Relaxed structures from a DFT study of an O vacancy near the interface of amorphous HfO2 on amorphous In2O3

They can include metastable forms and reference structures, such as a clean host or a free molecule. Learned potentials proposed many of the starting structures, and made any amorphous part.

A reaction's end (HHf40In52O157, charge +1), relaxed in r2SCAN:
250
Lattice="11 0 0 0 11 0 0 0 26.2338" pbc="T T T"
O 10.892 9.493 0.013
Hf 7.73 8.126 0.231
Hf 5.591 5.475 0.334
O 9.535 7.166 0.293
O 5.827 9.461 0.279
O 10.99 4.565 0.403
O 3.895 6.434 0.521
In 9.84 0.236 0.64
O 1.064 0.847 0.567
In 1.807 5.688 0.577
O 7.735 0.867 0.745
O 2.721 3.681 0.999
O 2.779 9.69 1.11
In 5.729 0.344 1.4
In 0.76 2.912 1.417
In 4.284 8.286 1.387
O 3.783 1.279 1.599
O 6.513 7.159 1.634
O 8.663 9.349 1.681
O 9.899 1.992 1.9
In 10.732 8.335 1.902
In 7.923 2.869 2.05
O 5.586 4.603 2.115
O 1.526 7.26 2.067
In 2.117 0.165 2.449
O 6.099 2.019 2.647
In 4.185 3.078 2.705
O 1.002 4.775 2.902
O 8.24 4.708 3.096
O 0.198 10.2 3.072
O 1.367 1.97 3.299
O 5.627 10.192 3.261
O 4.254 7.519 3.38
In 7.494 9.211 3.353
In 6.481 5.959 3.456
In 10.145 5.359 3.627
In 2.357 6.458 3.787
O 10.051 7.48 3.762
In 10.286 1.445 3.927
O 8.244 1.99 4.105
O 3.492 4.535 4.178
O 7.17 7.591 4.502
O 2.675 10.583 4.508
In 6.334 0.97 4.588
O 4.338 2.025 4.663
In 1.565 3.628 4.665
O 10.418 3.442 4.782
In 4.228 9.076 4.826
In 0.786 9.608 5.042
O 7.882 10.431 4.986
O 2.231 8.063 5.282
O 6.392 5.045 5.423
In 8.28 3.617 5.48
O 1.267 5.609 5.581
O 10.708 0.486 5.707
O 9.216 5.523 5.693
In 8.961 7.556 5.658
In 4.781 3.745 5.826
In 3.186 0.901 6.144
O 6.681 2.427 6.231
O 5.089 10.736 6.185
O 1.822 2.595 6.455
O 10.385 8.911 6.508
O 4.612 7.953 6.612
In 8.991 10.57 6.695
In 10.744 4.973 7.025
In 2.602 6.751 6.99
In 6.007 6.389 7.118
O 4.162 5.236 7.249
O 7.576 7.929 7.195
In 0.309 1.62 7.536
O 4.196 2.377 7.486
O 9.627 3.151 7.465
O 1.884 10.932 7.621
In 5.703 9.392 7.843
In 5.993 1.413 7.896
O 7.397 10.81 8.117
O 1.527 5.065 8.172
O 10.101 6.529 8.314
O 10.122 0.128 8.416
In 2.938 3.651 8.538
O 7.261 5.229 8.623
In 0.385 9.282 8.598
O 1.807 7.73 8.666
O 4.706 0.003 9.06
In 8.262 7.21 9.082
O 5.875 7.728 9.098
O 1.469 2.22 9.364
In 8.644 3.552 9.351
In 2.647 0.407 9.618
O 6.584 2.481 9.609
O 9.538 8.883 9.705
In 0.664 6.105 9.76
In 8.638 10.856 10.008
O 10.35 4.452 10.088
H 3.103 7.713 10.107
O 3.981 4.316 10.186
In 5.973 4.589 10.179
O 1.307 10.043 10.411
O 9.276 1.875 10.631
In 5.57 0.936 10.897
O 6.66 10.103 10.931
O 3.444 7.691 11.033
In 0.314 2.904 11.083
In 5.709 8.149 11.132
O 7.82 7.363 11.194
O 3.588 1.282 11.327
O 7.702 4.334 11.375
O 1.61 4.811 11.517
O 0.48 7.264 11.482
O 5.588 6.072 11.706
In 9.612 8.271 11.817
In 3.572 5.462 11.988
In 1.912 8.884 12.055
O 9.022 10.335 12.06
In 8.292 2.665 12.459
O 6.7 1.308 12.561
O 0.932 1.606 12.707
In 7.492 5.914 12.8
O 10.233 3.683 12.899
In 0.129 5.556 12.911
In 3.03 2.319 13.072
O 4.467 3.821 13.183
O 5.551 8.864 13.182
In 7.161 10.332 13.211
O 9.36 6.736 13.38
O 10.981 8.958 13.355
In 10.468 10.973 13.384
O 3.506 6.428 13.903
O 9.266 1.569 14.016
O 1.671 3.888 14.175
O 7.307 3.618 14.273
In 2.357 10.304 14.428
O 3.696 1.024 14.554
Hf 0.178 2.624 14.577
O 6.261 6.181 14.569
O 8.676 9.284 14.655
O 0.609 6.312 14.82
Hf 4.749 7.919 14.804
Hf 5.443 4.189 14.913
O 0.604 0.518 15.097
Hf 10.414 8.015 15.128
O 6.916 0.328 15.152
Hf 2.38 5.521 15.461
Hf 8 2.151 15.632
O 1.278 8.784 15.588
O 9.741 3.552 15.684
O 3.934 9.653 15.777
O 3.62 3.913 15.916
O 6.335 8.421 15.889
Hf 4.933 0.555 16.134
O 5.934 2.531 16.247
O 9.122 6.417 16.214
O 3.449 7.098 16.353
Hf 8.083 10 16.481
O 9.193 0.752 16.562
O 0.975 2.443 16.563
Hf 7.185 6.783 16.601
O 5.817 5.226 16.771
O 10.042 9.225 16.851
Hf 0.169 0.761 17.345
Hf 9.426 4.664 17.292
O 1.759 5.045 17.349
Hf 2.276 8.495 17.288
O 8.095 3.139 17.506
O 6.232 10.634 17.465
O 3.686 1.079 17.579
Hf 2.61 3.131 17.637
O 7.882 8.299 17.824
O 1.493 10.347 17.875
Hf 6.324 3.885 18.101
O 0.705 7.455 18.07
O 7.714 5.535 18.33
O 4.451 3.354 18.554
O 10.652 4.417 18.778
Hf 9.976 8.587 18.839
O 8.511 10.345 18.791
O 1.555 1.655 18.911
O 10.139 1.515 19.011
O 3.235 9.015 19.082
Hf 6.599 9.633 19.13
Hf 2.958 0.11 19.346
Hf 1.246 5.809 19.345
O 5.866 7.782 19.325
O 2.17 3.873 19.614
O 3.173 6.248 19.579
O 9.076 7.189 19.929
O 4.982 10.645 19.942
Hf 0.278 2.892 20.115
O 6.138 4.44 20.129
Hf 7.165 6.383 20.264
O 10.513 9.893 20.263
Hf 8.984 0.563 20.406
Hf 4.114 3.616 20.529
Hf 4.043 7.682 20.472
O 7.224 1.775 20.568
O 0.512 7.428 20.585
O 3.701 1.654 20.774
O 7.228 10.206 21.052
O 0.324 4.891 21.161
O 1.961 10.71 21.183
O 9.619 2.445 21.323
O 8.469 5.094 21.295
Hf 5.662 0.733 21.547
O 5.487 6.685 21.505
Hf 0.873 9.073 21.73
Hf 7.47 3.456 21.836
Hf 9.938 6.498 21.836
O 1.131 2.439 21.969
O 3.23 4.683 21.971
O 7.822 7.547 22.018
O 2.801 8.054 22.018
O 5.399 2.804 22.165
O 9.343 0.097 22.371
O 10.033 8.494 22.637
O 4.278 10.898 22.734
Hf 2.504 1.037 22.806
Hf 8.076 9.532 22.885
Hf 1.352 4.419 23
O 6.471 4.778 23.17
O 0.705 6.447 23.156
Hf 10.257 1.75 23.277
Hf 6.474 6.801 23.393
O 6.806 0.308 23.507
O 8.243 2.768 23.521
Hf 4.459 4.372 23.617
O 6.178 8.828 23.64
O 0.841 0.564 23.805
O 3.015 2.795 23.808
O 1.173 9.013 23.819
O 9.28 6.248 23.91
O 10.793 3.62 23.986
O 4.565 6.417 23.965
Hf 2.631 7.287 23.993
O 2.515 5.203 24.494
Hf 5.041 10.287 24.547
Hf 10.483 7.854 24.693
O 8.596 8.989 24.802
O 3.158 0.42 24.867
O 3.533 8.895 24.92
O 9.38 1.097 25.017
Hf 7.451 1.746 25.104
In 9.422 4.686 25.299
O 6.908 6.543 25.415
O 4.998 3.869 25.513
Hf 1.791 10.089 25.545
O 5.502 1.112 25.584
O 1.282 7.333 25.594
In 3.551 2.235 25.879
O 7.85 3.579 26.189

A reaction's end (HHf40In52O157, charge +1), relaxed in r2SCAN:
250
Lattice="11 0 0 0 11 0 0 0 26.2338" pbc="T T T"
O 10.896 9.494 0.011
Hf 7.725 8.145 0.232
O 5.843 9.487 0.249
Hf 5.509 5.531 0.307
O 9.533 7.178 0.298
O 10.978 4.572 0.399
O 3.829 6.501 0.538
In 9.845 0.237 0.637
O 1.071 0.849 0.555
O 7.741 0.86 0.736
In 1.761 5.723 0.68
O 2.713 3.7 0.989
O 2.796 9.708 1.113
In 5.732 0.368 1.38
In 0.76 2.912 1.393
In 4.318 8.327 1.444
O 3.784 1.298 1.585
O 6.451 7.235 1.647
O 8.656 9.355 1.687
O 9.899 1.999 1.879
In 10.702 8.368 1.927
In 7.931 2.893 2.035
O 5.55 4.653 2.083
O 1.498 7.324 2.122
In 2.122 0.18 2.451
O 6.096 2.055 2.619
In 4.177 3.103 2.689
O 1.002 4.823 2.88
O 8.236 4.755 3.029
O 0.178 10.243 3.077
O 5.609 10.2 3.223
O 1.369 1.995 3.281
In 6.477 5.965 3.444
O 4.234 7.54 3.427
In 7.466 9.207 3.351
In 10.131 5.383 3.621
In 2.342 6.494 3.825
O 10.007 7.502 3.772
In 10.28 1.454 3.904
O 8.237 2.018 4.085
O 3.479 4.543 4.173
O 7.136 7.596 4.513
O 2.657 10.6 4.503
In 6.325 0.988 4.562
O 4.343 2.029 4.642
O 10.406 3.458 4.732
In 1.546 3.654 4.654
In 4.209 9.091 4.872
O 7.854 10.455 4.966
In 0.763 9.637 5.055
O 2.21 8.099 5.314
O 6.395 5.034 5.411
In 8.29 3.61 5.502
O 1.248 5.629 5.581
O 10.68 0.515 5.7
O 9.209 5.528 5.689
In 8.923 7.56 5.678
In 4.774 3.748 5.81
In 3.177 0.919 6.13
O 6.687 2.409 6.228
O 5.067 10.721 6.184
O 1.813 2.613 6.437
O 10.329 8.941 6.492
O 4.586 7.946 6.664
In 8.953 10.603 6.681
In 2.593 6.785 7.018
In 10.73 5.023 7.051
In 5.993 6.369 7.128
O 4.146 5.235 7.229
O 7.529 7.922 7.209
O 9.623 3.171 7.439
In 0.301 1.636 7.522
O 4.189 2.382 7.469
O 1.859 10.951 7.597
In 5.975 1.4 7.884
In 5.679 9.367 7.896
O 7.373 10.796 8.13
O 1.53 5.101 8.174
O 10.04 6.558 8.334
O 10.089 0.154 8.404
In 2.939 3.675 8.521
O 7.239 5.213 8.616
O 1.684 7.772 8.606
In 0.316 9.315 8.59
O 4.688 10.996 9.045
In 8.198 7.226 9.127
O 5.9 7.72 9.177
O 1.476 2.233 9.343
In 8.658 3.567 9.334
In 2.625 0.396 9.586
O 6.585 2.443 9.608
In 0.671 6.176 9.748
O 9.492 8.912 9.732
O 10.39 4.471 10.018
In 8.6 10.864 10.017
O 3.987 4.305 10.174
In 5.984 4.542 10.193
O 1.256 10.074 10.421
O 9.302 1.867 10.616
In 5.551 0.919 10.888
In 0.336 2.961 11.047
O 6.61 10.073 10.977
In 5.626 8.086 11.233
O 3.565 1.213 11.312
O 7.779 4.318 11.306
O 7.83 7.361 11.259
O 1.636 4.821 11.531
O 0.454 7.287 11.496
O 3.529 7.589 11.511
O 5.674 5.969 11.761
In 9.602 8.288 11.839
In 3.608 5.49 11.981
In 1.956 8.84 11.974
O 8.988 10.356 12.109
In 8.303 2.655 12.417
O 6.692 1.333 12.543
O 0.954 1.664 12.667
In 7.583 5.854 12.807
O 10.237 3.707 12.874
In 0.182 5.564 12.922
In 3.028 2.323 13.007
O 4.49 3.735 13.081
In 10.584 0.054 13.225
In 7.12 10.356 13.201
O 5.598 8.878 13.313
O 9.42 6.715 13.439
O 10.869 9.007 13.431
O 9.281 1.582 13.984
O 7.274 3.721 14.206
O 1.618 3.933 14.203
O 3.922 6.014 14.196
In 2.416 10.381 14.339
O 3.717 1.083 14.522
Hf 0.15 2.637 14.582
O 6.484 6.315 14.592
O 0.797 6.495 14.715
Hf 5.356 4.337 14.811
Hf 4.768 7.886 14.869
O 8.442 9 14.854
O 0.626 0.538 15.045
O 6.949 0.35 15.137
H 1.615 8.039 15.074
Hf 10.252 8.005 15.131
Hf 2.384 5.45 15.522
Hf 7.967 2.24 15.562
O 1.267 8.792 15.589
O 9.722 3.612 15.653
O 3.904 9.717 15.744
O 3.611 3.844 15.936
Hf 4.926 0.601 16.11
O 5.926 2.589 16.18
O 9.271 6.442 16.281
O 3.259 7.184 16.298
O 5.999 8.29 16.277
O 9.201 0.849 16.523
Hf 7.231 6.809 16.545
Hf 8.112 10.123 16.526
O 0.932 2.441 16.578
O 5.769 5.31 16.718
O 10.118 9.384 16.84
Hf 0.156 0.734 17.321
Hf 9.437 4.663 17.316
O 1.736 5.023 17.377
O 6.249 10.695 17.446
O 8.064 3.17 17.466
Hf 2.301 8.511 17.452
O 3.69 1.101 17.572
Hf 2.605 3.089 17.652
O 7.95 8.347 17.792
O 1.552 10.361 17.844
Hf 6.278 3.933 18.009
O 0.7 7.491 18.13
O 7.702 5.568 18.266
O 4.446 3.361 18.55
O 10.648 4.405 18.81
Hf 9.941 8.601 18.8
O 8.498 10.394 18.771
O 1.567 1.641 18.919
O 10.16 1.496 19.005
Hf 6.587 9.656 19.109
O 3.276 9.023 19.16
Hf 2.981 0.136 19.373
Hf 1.243 5.793 19.39
O 5.899 7.81 19.4
O 3.172 6.286 19.544
O 2.181 3.869 19.629
O 9.117 7.159 19.902
O 5.01 10.709 19.907
Hf 0.293 2.875 20.123
O 6.164 4.437 20.078
Hf 7.189 6.371 20.245
O 10.506 9.857 20.247
Hf 8.99 0.568 20.406
Hf 4.143 3.617 20.53
Hf 4.078 7.633 20.543
O 7.246 1.764 20.582
O 0.564 7.388 20.661
O 3.694 1.661 20.787
O 7.236 10.195 21.031
O 0.339 4.875 21.178
O 1.965 10.697 21.182
O 9.633 2.438 21.315
O 8.48 5.09 21.291
O 5.513 6.61 21.533
Hf 5.683 0.733 21.555
Hf 0.88 9.061 21.748
Hf 7.49 3.448 21.828
Hf 9.945 6.495 21.849
O 1.135 2.423 21.979
O 3.249 4.691 21.958
O 7.838 7.547 21.989
O 5.417 2.806 22.144
O 2.826 8.02 22.064
O 9.358 0.084 22.36
O 10.042 8.488 22.645
O 4.286 10.882 22.717
Hf 2.519 1.029 22.811
Hf 8.079 9.523 22.873
Hf 1.363 4.409 23.015
O 6.503 4.747 23.194
O 0.659 6.411 23.22
Hf 10.27 1.734 23.275
Hf 6.556 6.764 23.415
O 6.812 0.287 23.482
O 8.26 2.736 23.499
Hf 4.475 4.38 23.614
O 6.186 8.798 23.622
O 0.854 0.54 23.802
O 3.027 2.795 23.797
O 1.183 8.986 23.836
O 9.205 6.253 23.903
O 10.798 3.606 23.991
O 4.63 6.404 24.034
Hf 2.654 7.274 24.048
O 2.552 5.199 24.469
Hf 5.056 10.271 24.538
Hf 10.487 7.842 24.708
O 8.589 8.982 24.795
O 3.171 0.42 24.857
O 3.543 8.899 24.926
O 9.392 1.071 25.004
Hf 7.467 1.739 25.099
In 9.42 4.685 25.287
O 4.991 3.882 25.518
O 6.924 6.534 25.454
O 5.512 1.12 25.555
O 1.281 7.316 25.619
Hf 1.801 10.093 25.551
In 3.557 2.245 25.871
O 7.881 3.542 26.161

A reaction's end (HHf40In52O157, charge +1), relaxed in r2SCAN:
250
Lattice="11 0 0 0 11 0 0 0 26.2338" pbc="T T T"
O 10.895 9.49 0.011
Hf 7.728 8.136 0.225
Hf 5.554 5.499 0.327
O 9.535 7.166 0.291
O 5.844 9.472 0.258
O 10.994 4.569 0.391
O 3.872 6.472 0.535
In 9.847 0.232 0.645
O 1.068 0.84 0.566
In 1.795 5.704 0.606
O 7.739 0.866 0.746
O 2.72 3.688 0.995
O 2.796 9.682 1.116
In 5.731 0.351 1.389
In 0.76 2.914 1.408
In 4.324 8.306 1.435
O 3.781 1.28 1.59
O 6.484 7.202 1.65
O 8.655 9.347 1.68
O 9.9 1.997 1.892
In 10.706 8.337 1.911
In 7.922 2.869 2.042
O 5.565 4.621 2.102
O 1.495 7.267 2.093
In 2.117 0.16 2.448
O 6.091 2.028 2.639
In 4.176 3.08 2.695
O 0.983 4.772 2.889
O 8.226 4.716 3.068
O 0.179 10.208 3.058
O 5.605 10.169 3.223
O 1.363 1.967 3.289
In 7.47 9.181 3.343
O 4.239 7.506 3.416
In 6.465 5.949 3.46
In 10.128 5.367 3.624
In 2.341 6.457 3.799
O 10.007 7.489 3.771
In 10.28 1.448 3.916
O 8.235 1.984 4.094
O 3.478 4.521 4.172
O 7.13 7.582 4.518
O 2.65 10.566 4.499
In 6.312 0.953 4.57
O 4.325 2.003 4.649
In 1.551 3.624 4.654
O 10.406 3.441 4.779
In 4.202 9.057 4.864
In 0.75 9.594 5.028
O 7.842 10.423 4.966
O 2.201 8.063 5.294
O 6.372 5.015 5.423
In 8.254 3.596 5.479
O 1.239 5.607 5.56
O 10.684 0.479 5.694
O 9.181 5.508 5.668
In 8.91 7.537 5.688
In 4.759 3.717 5.819
In 3.164 0.883 6.128
O 6.664 2.388 6.225
O 5.057 10.691 6.181
O 1.806 2.576 6.434
O 10.322 8.916 6.488
O 4.567 7.917 6.661
In 8.948 10.589 6.67
In 10.713 4.948 6.989
In 2.571 6.75 7.003
In 5.968 6.341 7.145
O 4.124 5.204 7.235
O 7.508 7.898 7.217
O 9.597 3.123 7.439
In 0.294 1.611 7.523
O 4.173 2.347 7.481
O 1.852 10.918 7.601
In 5.968 1.382 7.893
In 5.676 9.342 7.885
O 1.506 5.038 8.132
O 7.367 10.777 8.117
O 10.001 6.47 8.289
O 10.082 0.13 8.396
In 2.935 3.648 8.538
O 7.221 5.187 8.622
O 1.655 7.717 8.61
In 0.314 9.293 8.551
In 8.194 7.19 9.118
O 4.687 10.968 9.051
O 5.864 7.697 9.176
In 8.647 3.529 9.334
O 1.468 2.201 9.351
In 2.635 0.387 9.582
O 6.576 2.425 9.618
In 0.614 6.084 9.689
O 9.497 8.869 9.705
O 10.384 4.394 10.034
In 8.601 10.833 10.002
O 3.982 4.299 10.179
In 5.98 4.524 10.21
O 1.25 10.059 10.378
O 9.283 1.837 10.626
In 5.549 0.886 10.898
O 6.626 10.053 10.961
In 0.328 2.89 11.079
O 7.82 7.338 11.244
In 5.622 8.065 11.228
O 3.563 1.209 11.318
O 7.779 4.309 11.318
O 0.373 7.175 11.421
O 1.635 4.766 11.55
O 3.507 7.56 11.575
O 5.664 5.955 11.77
In 9.591 8.273 11.833
In 1.836 8.686 11.793
In 3.601 5.446 12.008
O 9.011 10.32 12.069
In 8.285 2.642 12.429
O 6.691 1.299 12.55
O 0.937 1.601 12.723
In 7.595 5.854 12.811
O 10.231 3.681 12.886
In 0.171 5.528 12.924
In 3.021 2.287 13.039
H 2.72 9.887 13.005
O 4.489 3.706 13.108
In 7.157 10.335 13.207
O 5.609 8.858 13.271
O 0.146 9.009 13.273
In 10.48 10.992 13.338
O 9.443 6.77 13.426
O 9.261 1.583 14.003
O 7.275 3.701 14.213
O 1.642 3.912 14.224
O 3.949 6.038 14.193
O 3.662 1.088 14.614
Hf 0.16 2.641 14.591
O 6.504 6.282 14.601
O 0.777 6.426 14.725
O 8.764 9.295 14.669
In 2.325 10.438 14.704
Hf 5.368 4.347 14.819
Hf 4.846 7.912 14.879
O 6.941 0.352 15.143
O 0.545 0.53 15.108
Hf 10.475 8.048 15.109
Hf 2.42 5.501 15.529
Hf 7.977 2.229 15.591
O 1.316 8.827 15.602
O 9.731 3.612 15.657
O 4.02 9.695 15.76
O 3.629 3.876 15.947
O 6.353 8.453 15.991
Hf 4.983 0.623 16.141
O 5.939 2.595 16.209
O 9.275 6.472 16.257
O 3.401 7.166 16.366
Hf 8.131 10.067 16.488
O 9.176 0.833 16.56
O 0.942 2.431 16.59
Hf 7.289 6.802 16.565
O 5.802 5.334 16.736
O 10.116 9.341 16.869
Hf 9.463 4.68 17.31
Hf 0.136 0.749 17.376
O 1.754 5.033 17.378
Hf 2.252 8.482 17.366
O 8.084 3.192 17.475
O 6.272 10.695 17.471
O 3.712 1.104 17.595
Hf 2.614 3.099 17.651
O 7.957 8.335 17.819
O 1.565 10.388 17.828
Hf 6.297 3.95 18.026
O 0.684 7.453 18.094
O 7.739 5.571 18.289
O 4.456 3.383 18.549
O 10.662 4.411 18.808
Hf 9.958 8.6 18.826
O 8.527 10.382 18.788
O 1.555 1.643 18.934
O 10.138 1.53 19.027
O 3.228 9.017 19.121
Hf 6.615 9.654 19.119
O 5.894 7.803 19.339
Hf 2.978 0.119 19.355
Hf 1.257 5.797 19.384
O 2.185 3.866 19.63
O 3.184 6.264 19.572
O 9.101 7.181 19.93
O 5 10.65 19.936
Hf 0.294 2.887 20.136
O 6.166 4.45 20.09
O 10.532 9.886 20.25
Hf 7.184 6.385 20.254
Hf 8.987 0.574 20.421
Hf 4.143 3.625 20.528
Hf 4.07 7.674 20.494
O 7.241 1.77 20.586
O 0.547 7.408 20.622
O 3.723 1.66 20.767
O 7.245 10.205 21.043
O 0.342 4.884 21.179
O 1.975 10.712 21.191
O 9.631 2.448 21.336
O 8.481 5.096 21.294
Hf 5.673 0.736 21.549
O 5.509 6.664 21.51
Hf 0.888 9.071 21.735
Hf 7.488 3.457 21.834
Hf 9.947 6.5 21.845
O 1.143 2.433 21.984
O 3.245 4.684 21.971
O 7.835 7.552 22.009
O 2.823 8.043 22.033
O 5.415 2.813 22.155
O 9.36 0.091 22.373
O 10.045 8.494 22.639
O 4.288 10.899 22.731
Hf 2.512 1.031 22.817
Hf 8.083 9.53 22.883
Hf 1.365 4.414 23.018
O 6.491 4.769 23.179
O 0.693 6.434 23.191
Hf 10.268 1.745 23.289
Hf 6.514 6.788 23.402
O 6.815 0.301 23.497
O 8.252 2.758 23.517
Hf 4.474 4.375 23.617
O 6.187 8.817 23.633
O 0.85 0.557 23.813
O 3.027 2.796 23.809
O 1.186 9.006 23.821
O 9.252 6.254 23.908
O 10.798 3.618 23.991
O 4.597 6.413 23.987
Hf 2.65 7.285 24.011
O 2.537 5.205 24.494
Hf 5.052 10.281 24.544
Hf 10.493 7.852 24.698
O 8.6 8.988 24.799
O 3.165 0.415 24.869
O 3.546 8.896 24.915
O 9.387 1.086 25.019
Hf 7.461 1.744 25.104
In 9.421 4.691 25.297
O 6.914 6.538 25.435
O 4.998 3.877 25.518
O 5.509 1.118 25.572
O 1.294 7.342 25.604
Hf 1.802 10.078 25.555
In 3.556 2.237 25.877
O 7.865 3.563 26.179

A reaction's end (HHf40In52O157, charge +1), relaxed in r2SCAN:
250
Lattice="11 0 0 0 11 0 0 0 26.2338" pbc="T T T"
O 10.883 9.485 0.015
Hf 7.715 8.131 0.235
Hf 5.539 5.494 0.33
O 9.519 7.162 0.298
O 5.822 9.465 0.261
O 10.979 4.561 0.41
O 3.854 6.461 0.54
In 9.831 0.227 0.634
O 1.062 0.835 0.559
In 1.774 5.704 0.649
O 7.729 0.854 0.734
O 2.714 3.684 0.99
O 2.787 9.691 1.109
In 5.726 0.346 1.391
In 0.759 2.9 1.403
In 4.299 8.299 1.431
O 3.779 1.28 1.59
O 6.474 7.192 1.648
O 8.653 9.347 1.683
O 9.896 1.985 1.881
In 10.707 8.348 1.923
In 7.926 2.875 2.046
O 5.566 4.617 2.104
O 1.508 7.298 2.107
In 2.12 0.162 2.451
O 6.096 2.027 2.629
In 4.177 3.078 2.699
O 1.013 4.802 2.887
O 8.242 4.729 3.053
O 0.185 10.217 3.08
O 5.619 10.178 3.234
O 1.373 1.976 3.284
O 4.244 7.516 3.413
In 7.478 9.187 3.354
In 6.484 5.947 3.456
In 10.142 5.361 3.625
In 2.349 6.468 3.815
O 10.009 7.479 3.763
In 10.285 1.432 3.904
O 8.243 1.993 4.088
O 3.488 4.522 4.178
O 7.146 7.58 4.52
O 2.673 10.578 4.498
In 6.335 0.962 4.567
O 4.35 2.009 4.647
O 10.414 3.435 4.729
In 1.553 3.635 4.661
In 4.226 9.067 4.863
O 7.876 10.434 4.962
In 0.785 9.617 5.055
O 2.227 8.073 5.305
O 6.407 5.016 5.417
In 8.301 3.594 5.496
O 1.257 5.609 5.585
O 10.703 0.496 5.698
O 9.228 5.508 5.699
In 8.94 7.538 5.677
In 4.789 3.726 5.812
In 3.193 0.896 6.126
O 6.697 2.394 6.226
O 5.088 10.701 6.177
O 1.83 2.6 6.447
O 10.35 8.918 6.486
O 4.607 7.921 6.653
In 8.978 10.582 6.673
In 2.61 6.761 7.013
In 10.746 4.999 7.067
In 6.009 6.344 7.135
O 4.162 5.21 7.231
O 7.55 7.9 7.214
O 9.639 3.139 7.427
In 0.322 1.611 7.526
O 4.206 2.352 7.471
O 1.88 10.929 7.584
In 5.993 1.371 7.876
In 5.708 9.336 7.884
O 7.397 10.771 8.113
O 1.553 5.088 8.179
O 10.079 6.558 8.328
O 10.113 0.124 8.399
In 2.95 3.649 8.509
O 7.262 5.183 8.607
O 1.724 7.751 8.613
In 0.337 9.278 8.588
O 4.716 10.956 9.033
In 8.234 7.195 9.122
O 5.908 7.678 9.164
In 8.673 3.524 9.318
O 1.502 2.207 9.351
In 2.653 0.366 9.57
O 6.607 2.407 9.604
O 9.524 8.879 9.736
In 0.697 6.161 9.759
O 10.411 4.446 9.963
In 8.628 10.828 9.998
O 4.008 4.27 10.165
In 6.007 4.511 10.185
O 1.284 10.052 10.405
O 9.328 1.838 10.612
In 5.596 0.854 10.874
O 6.676 10.034 10.947
In 0.349 2.972 11.042
O 7.863 7.322 11.244
In 5.684 8.043 11.218
O 3.608 1.13 11.312
O 7.808 4.286 11.279
O 1.641 4.816 11.526
O 0.499 7.28 11.508
O 3.584 7.567 11.585
O 5.704 5.918 11.779
In 9.639 8.259 11.855
In 3.623 5.446 11.955
In 1.995 8.838 11.971
O 9.043 10.336 12.081
In 8.31 2.628 12.395
O 6.717 1.278 12.542
O 0.975 1.691 12.674
In 7.647 5.808 12.798
O 10.24 3.715 12.856
In 3.053 2.242 12.981
In 0.216 5.567 12.973
O 4.484 3.675 13.073
In 10.59 0.083 13.201
In 7.229 10.321 13.221
O 5.703 8.836 13.273
O 9.452 6.72 13.425
O 10.921 9.035 13.441
O 9.289 1.599 13.978
O 7.269 3.727 14.172
O 1.584 4.024 14.236
O 3.95 5.933 14.191
H 4.646 10.018 14.343
In 2.252 10.329 14.382
O 3.598 1.102 14.608
Hf 0.166 2.672 14.586
O 6.518 6.307 14.577
Hf 5.342 4.323 14.793
O 0.782 6.519 14.782
Hf 4.891 7.715 14.793
O 8.529 9.108 14.84
O 6.961 0.405 15.131
O 0.566 0.58 15.056
Hf 10.442 8.096 15.184
O 4.267 9.797 15.219
Hf 8 2.271 15.546
Hf 2.392 5.526 15.539
O 9.72 3.642 15.64
O 1.305 8.952 15.703
O 3.606 3.862 15.944
Hf 4.974 0.775 16.106
O 5.926 2.624 16.164
O 3.322 7.298 16.249
O 9.292 6.485 16.293
O 6.003 8.252 16.267
O 9.182 0.894 16.544
Hf 8.109 10.16 16.522
O 0.923 2.455 16.585
Hf 7.269 6.819 16.575
O 5.78 5.319 16.7
O 10.112 9.475 16.908
Hf 0.142 0.717 17.33
Hf 9.447 4.7 17.304
O 8.048 3.218 17.445
O 1.755 5.062 17.388
Hf 2.124 8.43 17.444
O 6.194 10.7 17.412
O 3.664 1.045 17.548
Hf 2.582 3.116 17.641
O 7.946 8.379 17.789
Hf 6.274 3.973 18.026
O 1.484 10.328 17.975
O 0.55 7.416 18.107
O 7.7 5.593 18.286
O 4.449 3.322 18.543
O 10.646 4.391 18.798
Hf 9.882 8.629 18.83
O 8.439 10.432 18.781
O 1.566 1.657 18.909
O 10.154 1.478 19.016
O 3.275 9.024 19.077
Hf 6.543 9.676 19.091
Hf 2.95 0.113 19.362
Hf 1.204 5.786 19.416
O 5.891 7.818 19.375
O 3.114 6.332 19.516
O 2.173 3.878 19.629
O 9.063 7.191 19.935
O 4.977 10.694 19.927
Hf 0.282 2.862 20.119
O 6.129 4.46 20.082
Hf 7.152 6.392 20.271
O 10.44 9.871 20.287
Hf 8.962 0.574 20.422
Hf 4.123 3.597 20.527
Hf 4.041 7.681 20.494
O 7.216 1.775 20.589
O 0.523 7.405 20.644
O 3.674 1.653 20.8
O 7.206 10.193 21.038
O 0.311 4.873 21.176
O 1.937 10.695 21.178
O 9.617 2.437 21.317
O 8.462 5.09 21.288
O 5.468 6.661 21.516
Hf 5.663 0.731 21.566
Hf 7.466 3.458 21.837
Hf 0.849 9.068 21.753
Hf 9.916 6.497 21.857
O 1.12 2.426 21.975
O 3.229 4.684 21.951
O 7.81 7.536 22.024
O 2.795 8.045 22.032
O 5.396 2.809 22.154
O 9.319 0.095 22.383
O 10.014 8.487 22.654
O 4.264 10.879 22.725
Hf 2.5 1.027 22.806
Hf 8.055 9.526 22.881
Hf 1.346 4.405 23.012
O 6.467 4.772 23.171
O 0.673 6.423 23.187
Hf 10.252 1.739 23.279
Hf 6.478 6.789 23.412
O 6.788 0.3 23.494
O 8.237 2.755 23.51
Hf 4.448 4.376 23.612
O 6.161 8.818 23.631
O 0.832 0.542 23.795
O 3.009 2.791 23.798
O 1.159 8.991 23.833
O 9.241 6.242 23.917
O 10.785 3.608 23.993
O 4.569 6.414 23.994
Hf 2.619 7.275 24.016
O 2.523 5.193 24.477
Hf 5.028 10.276 24.549
Hf 10.469 7.843 24.711
O 8.573 8.983 24.803
O 3.149 0.419 24.861
O 3.519 8.893 24.916
O 9.376 1.09 25.013
Hf 7.446 1.744 25.105
In 9.416 4.681 25.305
O 6.894 6.538 25.435
O 4.989 3.875 25.509
O 5.495 1.113 25.571
O 1.268 7.311 25.61
Hf 1.786 10.085 25.553
In 3.55 2.236 25.875
O 7.855 3.557 26.178
